Relaxed structures: Hg0.6875Zn0.3125Te/Zn0.125Cd0.125Mg0.75S0.125Te0.875 on CdTe(001)

Each layer is strained to the substrate's lattice, and an alloy is one quasirandom cell.

A superlattice of the two layers (Cd3Hg18Mg17S2Te46Zn10), relaxed in r2SCAN:
96
Lattice="9.232 0 0 0 9.232 0 0 0 36.6664" pbc="T T T"
Hg 4.585 4.655 0.602
Zn 4.588 0.017 0.688
Hg 0.035 4.607 0.747
Hg 0.017 0.031 0.812
Te 6.776 0.047 2.221
Te 6.89 4.598 2.246
Te 2.452 0.002 2.281
Te 2.349 4.64 2.326
Hg 6.869 6.941 3.803
Hg 2.389 2.312 3.922
Hg 6.858 2.319 3.924
Hg 2.385 6.946 3.957
Te 9.199 6.943 5.42
Te 0.002 2.306 5.466
Te 4.625 2.422 5.649
Te 4.676 6.82 5.59
Zn 4.647 4.645 7.121
Hg 9.182 4.642 7.072
Hg 4.661 9.215 7.107
Hg 9.185 9.221 7.076
Te 2.414 4.727 8.559
Te 2.302 9.128 8.647
Te 6.81 4.615 8.678
Te 6.932 0.006 8.77
Hg 2.387 2.337 10.096
Zn 6.89 2.331 10.114
Zn 2.359 6.904 10.076
Zn 6.889 6.903 10.101
Te 0.012 6.883 11.389
Te 9.14 2.345 11.5
Te 4.62 7.011 11.547
Te 4.743 2.23 11.673
Hg 9.213 9.194 13.014
Hg 9.206 4.656 13.116
Zn 4.646 9.2 13.088
Hg 4.651 4.669 13.174
Te 2.401 9.224 14.531
Te 6.842 9.169 14.593
Te 2.288 4.612 14.718
Te 6.956 4.647 14.795
Hg 6.953 2.218 16.242
Hg 2.292 6.986 16.25
Hg 2.29 2.231 16.255
Hg 6.953 6.989 16.399
Te 0.002 2.192 17.931
Te 4.624 2.294 17.862
Te 4.579 6.931 17.932
Te 0.051 7.023 17.987
Mg 4.594 0.026 19.421
Mg 0.001 4.587 19.414
Mg 4.615 4.585 19.41
Zn 0.031 0.011 19.451
Te 2.243 0.07 20.945
Te 6.992 9.187 20.857
Te 2.313 4.522 20.968
Te 6.917 4.652 20.957
Zn 2.292 2.287 22.424
Mg 2.337 6.914 22.431
Cd 6.901 2.253 22.485
Mg 6.888 6.966 22.529
Te 0.118 2.31 23.929
Te 4.466 2.261 23.969
Te 0.034 6.911 23.964
Te 4.57 6.963 24.097
Cd 0.144 0.004 25.545
Mg 0.026 4.604 25.479
Mg 4.575 4.56 25.546
Mg 4.387 0.052 25.679
S 2.296 0.036 27.03
Te 6.917 0.043 26.964
Te 6.961 4.545 27.021
Te 2.256 4.565 27.088
Mg 2.271 7.127 28.273
Mg 2.104 2.08 28.44
Mg 6.966 6.941 28.45
Mg 7.141 2.251 28.614
Te 4.577 2.274 29.77
Te 4.56 6.951 29.842
S 0.055 2.195 29.885
Te 0.067 7.024 29.945
Zn 0.032 0.184 31.224
Mg 0.087 4.39 31.16
Mg 4.558 4.577 31.293
Mg 4.596 0.035 31.357
Te 7.046 0.023 32.677
Te 6.969 4.621 32.685
Te 2.194 0.119 32.786
Te 2.283 4.513 32.88
Mg 6.97 6.945 34.239
Zn 2.289 2.279 34.329
Cd 6.907 2.314 34.314
Mg 2.261 6.962 34.271
Te 4.499 2.2 35.816
Te 0.091 2.305 35.799
Te 9.224 6.947 35.833
Te 4.622 7.089 35.773
